Relaxed crystal structures

Ag3RuO4 (P-1), relaxed in r2SCAN:
{"group": "P-1", "cell": {"a": 5.226, "b": 6.81, "c": 6.864, "alpha": 102.04, "beta": 96.03, "gamma": 112.16}, "sites": [["Ag", "2i", 0.104, 0.3433, 0.0448], ["Ag", "2i", 0.2176, 0.973, 0.3833], ["Ag", "2i", 0.3446, 0.0728, 0.82], ["Ru", "2i", 0.2796, 0.5274, 0.6214], ["O", "2i", 0.1284, 0.647, 0.4124], ["O", "2i", 0.2916, 0.7573, 0.8402], ["O", "2i", 0.3207, 0.3094, 0.3856], ["O", "2i", 0.3601, 0.3805, 0.8058]]}

Ag3Fe5O9 (Cm), relaxed in r2SCAN:
{"group": "Cm", "cell": {"a": 5.347, "b": 8.923, "c": 8.962, "beta": 104.73}, "sites": [["Ag", "2a", 0.99, 0, 0], ["Ag", "4b", -0.0087, 0.3353, -0.0028], ["O", "2a", 0.0915, 0, 0.2449], ["O", "4b", 0.0918, 0.3383, 0.2381], ["Fe", "2a", 0.8239, 0, 0.3752], ["Fe", "4b", 0.8023, 0.3321, 0.3449], ["O", "2a", 0.5431, 0, 0.4865], ["O", "4b", 0.5235, 0.3181, 0.4772], ["Fe", "4b", 0.1734, 0.3313, 0.6671], ["O", "2a", 0.8573, 0, 0.7621], ["O", "4b", 0.4045, 0.1825, 0.7593]]}

Ag5O(SO4)2 (I4mm), relaxed in r2SCAN:
{"group": "I4mm", "cell": {"a": 6.896, "c": 9.537}, "sites": [["Ag", "2a", 0, 0, 0], ["Ag", "8c", 0.2266, 0.2266, 0.225], ["S", "4b", 0, 0.5, 0.4795], ["O", "2a", 0, 0, 0.2367], ["O", "8d", 0.3229, 0, 0.5665], ["O", "8d", 0.3238, 0, 0.8873]]}

Ag5O(SO4)2 (Imm2), relaxed in r2SCAN:
{"group": "Imm2", "cell": {"a": 6.611, "b": 7.233, "c": 9.439}, "sites": [["Ag", "2a", 0, 0, 0], ["Ag", "8e", 0.2151, 0.2336, 0.2194], ["S", "2b", 0, 0.5, 0.4774], ["S", "2b", 0, 0.5, 0.9748], ["O", "2a", 0, 0, 0.2422], ["O", "4c", 0.3151, 0, 0.5638], ["O", "4c", 0.3169, 0, 0.8836], ["O", "4d", 0, 0.331, 0.5647], ["O", "4d", 0, 0.3312, 0.8832]]}

Y4Ag4O9 (R3m), relaxed in r2SCAN:
{"group": "R3m", "cell": {"a": 7.019, "c": 18.398}, "sites": [["Ag", "3a", 0, 0, 0], ["Ag", "9b", 0.5193, 0.4807, -0.0103], ["Y", "3a", 0, 0, 0.4681], ["Y", "9b", 0.4992, 0.5008, 0.499], ["O", "3a", 0, 0, 0.1105], ["O", "3a", 0, 0, 0.8897], ["O", "9b", 0.5148, 0.4852, 0.1014], ["O", "9b", 0.5126, 0.4874, 0.8778], ["O", "3a", 0, 0, 0.3353]]}

La4Ag4O9 (Cm), relaxed in r2SCAN:
{"group": "Cm", "cell": {"a": 12.975, "b": 7.63, "c": 7.482, "beta": 124.57}, "sites": [["Ag", "2a", 0, 0, 0], ["Ag", "2a", 0.4939, 0, 0.0096], ["Ag", "4b", 0.2036, 0.2466, 0.4486], ["La", "2a", 0.4514, 0, 0.4991], ["La", "2a", 0.9688, 0, 0.4765], ["La", "4b", 0.2393, 0.2491, 0.963], ["O", "2a", 0.1017, 0, 0.8715], ["O", "2a", 0.3119, 0, 0.6548], ["O", "2a", 0.382, 0, 0.1193], ["O", "2a", 0.6037, 0, 0.8947], ["O", "2a", 0.8805, 0, 0.0919], ["O", "4b", 0.0971, 0.2603, 0.5697], ["O", "4b", 0.3179, 0.2615, 0.344]]}

Y4Ag4O9 (Pm), relaxed in r2SCAN:
{"group": "Pm", "cell": {"a": 6.095, "b": 7.047, "c": 6.487, "beta": 108.85}, "sites": [["O", "1a", 0.001, 0, 0.003], ["Ag", "1a", 0.6237, 0, 0.9627], ["Ag", "2c", 0.1925, 0.2536, 0.9518], ["Ag", "1b", 0.6338, 0.5, -0.0204], ["O", "1a", 0.7448, 0, 0.2993], ["O", "2c", 0.2908, 0.2661, 0.2859], ["O", "1b", 0.7705, 0.5, 0.3115], ["O", "1a", 0.5258, 0, 0.6268], ["O", "2c", 0.0651, 0.2431, 0.6162], ["O", "1b", 0.5538, 0.5, 0.6489], ["Y", "1a", 0.1426, 0, 0.4001], ["Y", "1b", 0.165, 0.5, 0.4582], ["Y", "2c", 0.6709, 0.2487, 0.4876]]}

Y4Ag4O9 (Cm), relaxed in r2SCAN:
{"group": "Cm", "cell": {"a": 12.164, "b": 7.05, "c": 6.455, "beta": 108.32}, "sites": [["O", "2a", 0.001, 0, 0.005], ["Ag", "2a", 0.8148, 0, 0.9754], ["Ag", "4b", 0.1015, 0.2513, 0.9509], ["Ag", "2a", 0.3201, 0, 0.9683], ["O", "2a", 0.878, 0, 0.3071], ["O", "4b", 0.1505, 0.2626, 0.2854], ["O", "2a", 0.3854, 0, 0.3037], ["O", "2a", 0.7726, 0, 0.6456], ["O", "4b", 0.0353, 0.2451, 0.6146], ["O", "2a", 0.2704, 0, 0.6327], ["Y", "2a", 0.0756, 0, 0.4022], ["Y", "2a", 0.5826, 0, 0.4479], ["Y", "4b", 0.3389, 0.25, 0.4908]]}

Lu4Ag4O9 (Pm), relaxed in r2SCAN:
{"group": "Pm", "cell": {"a": 5.933, "b": 6.847, "c": 6.487, "beta": 108.36}, "sites": [["O", "1a", 0.001, 0, 0.008], ["Ag", "1a", 0.6146, 0, 0.9557], ["Ag", "2c", 0.1844, 0.2627, 0.9485], ["Ag", "1b", 0.6382, 0.5, 0.974], ["O", "1a", 0.7387, 0, 0.2932], ["O", "2c", 0.285, 0.2689, 0.2835], ["O", "1b", 0.7684, 0.5, 0.3055], ["O", "1a", 0.5211, 0, 0.6192], ["O", "2c", 0.0585, 0.2421, 0.6126], ["O", "1b", 0.5522, 0.5, 0.6433], ["Lu", "1a", 0.137, 0, 0.3936], ["Lu", "1b", 0.1618, 0.5, 0.4598], ["Lu", "2c", 0.665, 0.2489, 0.4793]]}

Y4Ag4O9 (Cm), relaxed in r2SCAN:
{"group": "Cm", "cell": {"a": 12.849, "b": 7.039, "c": 6.09, "beta": 107.08}, "sites": [["O", "2a", 0.002, 0, 0.001], ["Ag", "2a", 0.9877, 0, 0.6254], ["Ag", "4b", 0.978, 0.2751, 0.1628], ["Ag", "2a", 0.4851, 0, 0.6095], ["O", "2a", 0.1525, 0, 0.7331], ["O", "4b", 0.1453, 0.2693, 0.2723], ["O", "2a", 0.6531, 0, 0.7545], ["O", "2a", 0.8228, 0, 0.5224], ["O", "4b", 0.8104, 0.2643, 0.037], ["O", "2a", 0.3165, 0, 0.5086], ["Y", "2a", 0.2015, 0, 0.1261], ["Y", "2a", 0.7346, 0, 0.1416], ["Y", "4b", 0.2431, 0.2503, 0.6477]]}

Lu4Ag4O9 (Cm), relaxed in r2SCAN:
{"group": "Cm", "cell": {"a": 12.833, "b": 6.844, "c": 5.924, "beta": 106.37}, "sites": [["O", "2a", 0.005, 0, 0.001], ["Ag", "2a", 0.986, 0, 0.6167], ["Ag", "4b", 0.977, 0.2824, 0.1554], ["Ag", "2a", 0.4829, 0, 0.6116], ["O", "2a", 0.1507, 0, 0.7267], ["O", "4b", 0.1447, 0.2713, 0.2675], ["O", "2a", 0.6515, 0, 0.7524], ["O", "2a", 0.8212, 0, 0.5178], ["O", "4b", 0.8091, 0.2653, 0.0298], ["O", "2a", 0.3139, 0, 0.5024], ["Lu", "2a", 0.1987, 0, 0.1199], ["Lu", "2a", 0.7351, 0, 0.1369], ["Lu", "4b", 0.2407, 0.2503, 0.6417]]}
